Relaxed structures: Fm-3m CaF2(110) on Pnma NdGaO3(100)

2 cells of CaF2(110) on 1 of NdGaO3(100), with [001] along [001]; the film is strained by +0.4% and −0.1% in the plane and −0.2% along its normal. The learned potential PET-MAD placed the film on the substrate, for up to three pairs of terminations. DFT then relaxed up to 6 Å on each side of the interface, with the rest of the substrate held and the rest of the film rigid, and the same atoms of each slab alone.

The interface (20 Ca, 40 F, 14 Ga, 14 Nd and 42 O atoms), relaxed in r2SCAN+rVV10:
130
Lattice="5.4229 0 0 0 7.7085 0 0 0 51.2" pbc="T T F"
O 3.695 0.085 6.633
O 3.692 3.769 6.634
Nd 2.808 5.783 7.421
O 0.37 1.927 7.464
O 5.293 5.778 7.589
Ga 5.269 0.076 7.68
Nd 2.745 1.929 7.729
Ga 5.268 3.779 7.679
O 1.51 4.078 8.747
O 1.508 7.485 8.744
O 4.273 0.235 9.306
O 4.271 3.616 9.305
Nd 0.085 5.78 10.145
O 2.347 1.927 10.324
Ga 2.688 0.025 10.394
Ga 2.687 3.83 10.395
O 3.027 5.781 10.39
Nd 5.381 1.927 10.633
O 1.156 4.146 11.595
O 1.156 7.415 11.595
O 3.857 0.33 12.028
O 3.857 3.524 12.028
Nd 2.655 5.781 12.944
O 0.434 1.927 13.093
Ga 0 0 13.188
Ga 0 3.854 13.188
O 4.989 5.781 13.282
Nd 2.768 1.927 13.431
O 1.566 4.184 14.348
O 1.566 7.379 14.348
O 4.277 0.33 14.779
O 4.277 3.524 14.779
Nd 0.056 5.781 15.695
O 2.278 1.927 15.844
Ga 2.712 0 15.939
Ga 2.712 3.854 15.939
O 3.145 5.781 16.034
Nd 5.367 1.927 16.183
O 1.146 4.184 17.099
O 1.146 7.379 17.099
O 3.857 0.33 17.53
O 3.857 3.524 17.53
Nd 2.655 5.781 18.446
O 0.434 1.927 18.596
Ga 0 0 18.69
Ga 0 3.854 18.69
O 4.989 5.781 18.785
Nd 2.768 1.927 18.934
O 1.566 4.184 19.85
O 1.566 7.379 19.85
O 4.267 0.313 20.322
O 4.267 3.542 20.322
Nd 0.032 5.782 21.139
O 2.287 1.927 21.329
Ga 2.707 0.012 21.493
Ga 2.707 3.842 21.493
O 3.133 5.781 21.613
Nd 5.352 1.927 21.723
O 1.083 4.176 22.49
O 1.083 7.387 22.491
O 3.764 0.351 23.247
O 3.764 3.503 23.247
Ga 0.065 3.915 24.048
Nd 2.617 5.782 24.038
Ga 0.065 7.648 24.048
O 0.359 1.928 24.076
O 4.929 5.781 24.236
Nd 2.64 1.927 24.889
O 1.531 4.012 25.233
O 1.531 7.552 25.234
F 4.332 1.919 26.749
F 1.728 1.93 27.215
Ca 0.589 3.968 27.316
F 4.618 5.783 27.26
Ca 0.586 7.602 27.315
F 1.859 5.785 27.446
F 4.612 0.081 29.122
Ca 3.227 1.929 29.1
F 4.613 3.775 29.119
Ca 3.284 5.784 29.132
F 1.922 0.041 29.192
F 1.924 3.818 29.192
F 4.628 5.783 31.037
Ca 0.544 0.013 31.069
F 1.89 1.929 31.069
F 4.596 1.93 31.057
Ca 0.544 3.845 31.069
F 1.899 5.784 31.058
F 1.898 0.002 32.968
F 4.602 0.003 32.967
Ca 3.251 1.93 32.968
F 1.898 3.856 32.968
F 4.602 3.857 32.967
Ca 3.251 5.784 32.968
Ca 0.539 0.003 34.883
F 1.891 1.93 34.882
F 4.609 1.929 34.883
Ca 0.539 3.857 34.883
F 1.891 5.785 34.882
F 4.609 5.783 34.883
F 1.898 0.002 36.798
F 4.602 0.003 36.797
Ca 3.251 1.93 36.797
F 1.898 3.856 36.798
F 4.602 3.857 36.797
Ca 3.251 5.784 36.797
Ca 0.539 0.003 38.712
F 1.891 1.93 38.712
F 4.609 1.929 38.712
Ca 0.539 3.857 38.712
F 1.891 5.785 38.712
F 4.609 5.783 38.712
F 1.897 0.001 40.638
F 4.607 0.001 40.638
Ca 3.251 1.93 40.601
F 1.897 3.856 40.638
F 4.607 3.855 40.638
Ca 3.251 5.784 40.601
F 1.882 1.927 42.517
F 4.614 1.927 42.516
F 1.882 5.781 42.517
F 4.614 5.781 42.516
Ca 0.538 0 42.62
Ca 0.538 3.854 42.62
Ca 3.25 1.926 44.287
Ca 3.25 5.78 44.287
F 4.535 0 44.469
F 1.967 3.853 44.472
F 4.535 3.854 44.469
F 1.967 7.707 44.472

The strained slab of Fm-3m CaF2(110) alone (20 Ca and 40 F atoms), relaxed in r2SCAN+rVV10:
60
Lattice="5.4229 0 0 0 7.7085 0 0 0 30.72" pbc="T T F"
F 1.786 1.933 6.747
F 4.631 1.932 6.747
F 1.786 5.787 6.747
F 4.631 5.787 6.747
Ca 0.497 0.005 6.91
Ca 0.497 3.859 6.91
Ca 3.208 1.933 8.59
Ca 3.208 5.787 8.59
F 1.862 0.006 8.688
F 4.555 0.006 8.688
F 1.862 3.86 8.688
F 4.555 3.86 8.688
Ca 0.497 0.007 10.602
F 1.851 1.933 10.569
F 4.565 1.934 10.569
Ca 0.497 3.861 10.602
F 1.851 5.788 10.569
F 4.565 5.788 10.569
F 1.855 0.006 12.488
F 4.56 0.008 12.487
Ca 3.208 1.934 12.488
F 1.855 3.861 12.488
F 4.56 3.862 12.487
Ca 3.208 5.789 12.488
Ca 0.497 0.007 14.402
F 1.848 1.935 14.402
F 4.567 1.934 14.403
Ca 0.497 3.862 14.402
F 1.848 5.789 14.402
F 4.567 5.788 14.403
F 1.855 0.006 16.317
F 4.56 0.008 16.317
Ca 3.208 1.934 16.317
F 1.855 3.861 16.317
F 4.56 3.862 16.317
Ca 3.208 5.789 16.317
Ca 0.497 0.007 18.232
F 1.848 1.935 18.232
F 4.567 1.934 18.232
Ca 0.497 3.862 18.232
F 1.848 5.789 18.232
F 4.567 5.788 18.232
Ca 3.209 1.935 20.121
Ca 3.209 5.789 20.121
F 1.854 0.006 20.158
F 4.565 0.006 20.158
F 1.854 3.86 20.158
F 4.565 3.86 20.158
F 1.84 1.932 22.037
F 4.572 1.932 22.036
F 1.84 5.786 22.037
F 4.572 5.786 22.036
Ca 0.496 0.005 22.14
Ca 0.496 3.859 22.14
Ca 3.207 1.931 23.807
Ca 3.207 5.785 23.807
F 1.924 0.003 23.992
F 4.492 0.004 23.989
F 1.924 3.857 23.992
F 4.492 3.859 23.989

The interface (20 Ca, 40 F, 14 Ga, 14 Nd and 42 O atoms), relaxed in r2SCAN+rVV10:
130
Lattice="5.4229 0 0 0 7.7085 0 0 0 51.2" pbc="T T F"
O 1.984 3.812 6.617
O 3.697 0.007 6.697
O 0.142 1.932 7.598
Ga 0.359 3.797 7.613
O 5.233 5.607 7.569
Ga 5.248 0.01 7.717
Nd 2.819 5.686 7.659
Nd 2.759 1.866 7.762
O 1.468 7.464 8.677
O 4.043 3.631 9.113
O 1.304 4.028 9.211
O 4.267 0.162 9.374
Nd 0.033 5.751 10.272
O 2.339 1.871 10.369
Ga 2.711 0.015 10.513
Ga 2.691 3.796 10.495
O 2.999 5.784 10.471
Nd 5.378 1.989 10.578
O 1.136 7.416 11.631
O 1.176 4.145 11.752
O 3.857 0.33 12.089
O 3.857 3.524 12.089
Nd 2.655 5.781 13.005
Ga 0 0 13.249
O 0.434 1.927 13.154
Ga 0 3.854 13.249
O 4.989 5.781 13.343
Nd 2.768 1.927 13.493
O 1.566 4.184 14.409
O 1.566 7.379 14.409
O 4.277 0.33 14.84
O 4.277 3.524 14.84
Nd 0.056 5.781 15.756
O 2.278 1.927 15.905
Ga 2.712 0 16
Ga 2.712 3.854 16
O 3.145 5.781 16.095
Nd 5.367 1.927 16.244
O 1.146 4.184 17.16
O 1.146 7.379 17.16
O 3.857 0.33 17.591
O 3.857 3.524 17.591
Nd 2.655 5.781 18.507
O 0.434 1.927 18.657
Ga 0 0 18.751
Ga 0 3.854 18.751
O 4.989 5.781 18.846
Nd 2.768 1.927 18.995
O 1.566 4.184 19.911
O 1.566 7.379 19.911
O 4.277 3.553 20.328
O 4.283 0.32 20.402
O 2.265 1.931 21.347
Nd 0.045 5.782 21.266
Ga 2.706 0.028 21.516
Ga 2.689 3.849 21.499
O 3.12 5.809 21.674
Nd 5.357 1.963 21.769
O 1.119 7.474 22.541
O 1.139 4.173 22.711
O 3.799 3.438 23.005
O 3.792 0.402 23.352
Nd 2.69 5.748 24.092
O 5.003 5.871 24.079
Ga 0.141 7.698 24.1
O 0.41 1.977 24.244
Ga 5.247 3.945 24.165
Nd 2.737 2.004 24.797
O 1.554 7.446 25.378
O 3.941 3.867 25.542
F 1.362 4.192 25.491
F 4.12 1.487 26.974
Ca 5.394 3.617 27.18
F 1.488 1.919 27.287
Ca 0.34 7.674 27.251
F 4.76 5.738 27.604
Ca 2.957 1.796 29.035
F 1.617 3.958 29.016
F 1.719 7.459 29.024
F 4.384 0.014 29.247
F 4.293 3.612 29.181
Ca 3.164 5.67 29.207
F 1.713 1.828 30.957
Ca 0.371 3.751 31.021
F 4.479 5.669 31.047
F 4.444 1.846 31.105
F 1.754 5.702 31.073
Ca 0.36 7.624 31.054
Ca 3.082 1.839 32.955
F 1.73 3.765 32.955
F 4.434 3.766 32.954
Ca 3.082 5.693 32.955
F 1.73 7.619 32.955
F 4.434 7.62 32.954
F 1.722 1.839 34.869
F 4.441 1.838 34.87
Ca 0.371 3.766 34.87
F 1.722 5.693 34.869
F 4.441 5.692 34.87
Ca 0.371 7.62 34.87
Ca 3.082 1.839 36.784
F 1.73 3.765 36.785
F 4.434 3.766 36.784
Ca 3.082 5.693 36.784
F 1.73 7.619 36.785
F 4.434 7.62 36.784
F 1.722 1.839 38.699
F 4.441 1.838 38.699
Ca 0.371 3.766 38.699
F 1.722 5.693 38.699
F 4.441 5.692 38.699
Ca 0.371 7.62 38.699
Ca 3.083 1.839 40.588
F 1.729 3.764 40.625
F 4.439 3.764 40.625
Ca 3.083 5.693 40.588
F 1.729 7.619 40.625
F 4.439 7.618 40.625
F 1.714 1.836 42.504
F 4.446 1.836 42.503
F 1.714 5.69 42.504
F 4.446 5.69 42.503
Ca 0.37 3.763 42.607
Ca 0.37 7.617 42.607
Ca 3.081 1.835 44.274
Ca 3.081 5.689 44.274
F 1.798 3.762 44.459
F 4.367 3.763 44.456
F 1.798 7.616 44.459
F 4.367 7.617 44.456
